Relaxed structures: P4/mmm Ba2Nb5O9(001) on Pm-3m BaSnO3(100)

1 cell of Ba2Nb5O9(001) on 1 of BaSnO3(100), with [010] along [010]; the film is strained by −1.1% and −1.1% in the plane and +0.9% along its normal. The learned potential PET-MAD placed the film on the substrate, for up to three pairs of terminations. DFT then relaxed up to 6 Å on each side of the interface, with the rest of the substrate held and the rest of the film rigid, and the same atoms of each slab alone.

The interface (Ba7Nb5O24Sn5), relaxed in r2SCAN+rVV10:
41
Lattice="4.1233 0 0 0 4.1233 0 0 0 44.8" pbc="T T F"
O 2.059 2.06 6.934
Ba 0.001 4.122 7.059
O 0 2.06 8.995
Sn 2.061 2.059 8.973
O 2.062 4.122 8.995
O 2.061 2.062 11.044
Ba 4.121 4.12 11.073
O 2.062 0 13.107
O 0 2.062 13.107
Sn 2.062 2.062 13.107
Ba 0 0 15.169
O 2.062 2.062 15.169
O 2.062 0 17.231
O 0 2.062 17.231
Sn 2.062 2.062 17.231
Ba 0 0 19.292
O 2.062 2.062 19.292
O 2.062 0.001 21.401
O 0.001 2.062 21.401
Sn 2.062 2.062 21.356
Ba 0.001 0.001 23.399
O 2.063 2.063 23.46
Sn 2.063 2.064 25.5
O 2.063 0.002 25.592
O 0.002 2.064 25.592
Ba 0.002 0.002 27.54
O 2.064 2.064 27.643
O 2.064 0.003 29.63
O 0.002 2.064 29.63
Nb 2.064 2.064 29.623
O 2.064 2.065 31.595
Ba 0.002 0.003 31.657
O 2.063 0.002 33.629
O 0.001 2.064 33.629
Nb 2.064 2.064 33.728
O 0.004 0.001 35.684
Nb 0.001 2.062 35.804
Nb 2.066 4.117 35.803
Nb 2.068 2.07 37.753
O 2.061 0.004 37.872
O 0.002 2.064 37.869

The strained slab of P4/mmm Ba2Nb5O9(001) alone (Ba2Nb5O9), relaxed in r2SCAN+rVV10:
16
Lattice="4.1233 0 0 0 4.1233 0 0 0 24" pbc="T T F"
O 2.065 2.068 6.912
Ba 0.007 0.007 6.953
O 2.066 0.006 8.851
O 0.004 2.068 8.851
Nb 2.067 2.068 8.86
O 2.066 2.069 10.856
Ba 0.004 0.006 10.991
O 2.065 0.006 12.897
O 0.003 2.067 12.897
Nb 2.066 2.068 12.997
O 0.006 0.004 14.952
Nb 0.003 2.066 15.072
Nb 2.068 4.121 15.071
Nb 2.07 2.074 17.021
O 2.063 0.008 17.14
O 0.003 2.068 17.137

The interface (Ba7Nb5O24Sn5), relaxed in r2SCAN+rVV10:
41
Lattice="4.1233 0 0 0 4.1233 0 0 0 44.8" pbc="T T F"
Sn 2.06 2.06 6.986
O 4.122 2.059 6.968
O 2.064 4.122 6.968
O 2.062 2.061 9.012
Ba 4.122 4.12 8.959
O 0.001 2.061 11.068
Sn 2.062 2.06 11.074
O 2.064 4.122 11.069
Ba 0 0 13.129
O 2.062 2.062 13.129
O 2.062 0 15.191
O 0 2.062 15.191
Sn 2.062 2.062 15.191
Ba 0 0 17.252
O 2.062 2.062 17.252
O 2.062 0 19.314
O 0 2.062 19.314
Sn 2.062 2.062 19.314
Ba 0 0 21.352
O 2.062 2.062 21.379
O 2.062 0 23.447
O 0 2.062 23.447
Sn 2.062 2.062 23.431
Ba 0 0.001 25.461
O 2.062 2.062 25.492
O 2.062 0.001 27.529
O 0 2.062 27.529
Nb 2.062 2.062 27.6
Nb 2.062 0.001 29.634
Nb 0 2.062 29.634
O 0 0.001 29.661
Nb 2.062 2.062 31.664
O 2.062 0.001 31.766
O 0 2.062 31.766
Ba 0.001 0.002 33.674
O 2.061 2.062 33.82
O 0 2.062 35.821
Nb 2.062 2.062 35.802
O 2.062 4.122 35.821
Ba 0.007 0.001 37.691
O 2.057 2.058 37.796

The strained slab of P4/mmm Ba2Nb5O9(001) alone (Ba2Nb5O9), relaxed in r2SCAN+rVV10:
16
Lattice="4.1233 0 0 0 4.1233 0 0 0 24" pbc="T T F"
O 2.061 0.002 6.891
O 0 2.062 6.891
Nb 2.062 2.064 6.976
Nb 4.123 2.063 8.948
Nb 2.061 4.121 8.948
O 0 0.002 9.032
Nb 2.061 2.064 11.015
O 2.061 0.002 11.1
O 4.123 2.063 11.1
Ba 0 0.003 13.012
O 2.06 2.063 13.158
Nb 2.062 2.063 15.14
O 2.062 0 15.159
O 4.123 2.063 15.159
Ba 0.007 0.002 17.029
O 2.057 2.059 17.134

The interface (Ba7Nb5O24Sn5), relaxed in r2SCAN+rVV10:
41
Lattice="4.1233 0 0 0 4.1233 0 0 0 44.8" pbc="T T F"
O 2.059 2.06 6.792
Ba 0.001 4.122 6.916
Sn 2.061 2.059 8.831
O 0 2.06 8.852
O 2.062 4.122 8.852
O 2.061 2.062 10.901
Ba 4.121 4.12 10.93
O 2.062 0 12.964
O 0 2.062 12.964
Sn 2.062 2.062 12.964
Ba 0 0 15.026
O 2.062 2.062 15.026
O 2.062 0 17.088
O 0 2.062 17.088
Sn 2.062 2.062 17.088
Ba 0 0 19.149
O 2.062 2.062 19.149
O 0.002 2.063 21.212
Sn 2.063 2.062 21.209
O 2.063 0.001 21.256
Ba 0.003 0.002 23.291
O 2.064 2.063 23.288
O 0.004 2.064 25.185
Sn 2.066 2.064 25.329
O 2.066 0.002 25.655
O 2.069 2.064 27.667
O 0.007 0.003 27.804
Nb 2.069 0.003 27.808
Nb 0.009 0.003 29.843
Nb 2.07 2.064 29.812
O 0.008 2.064 29.874
Nb 2.07 0.003 31.868
O 0.008 0.003 31.988
O 2.07 2.064 31.956
Ba 0.009 2.065 33.88
O 2.068 0.002 34.026
O 0.008 0.002 36.027
Nb 2.07 0.002 36.008
O 2.07 2.063 36.027
Ba 0.015 2.064 37.897
O 2.065 4.122 38.002
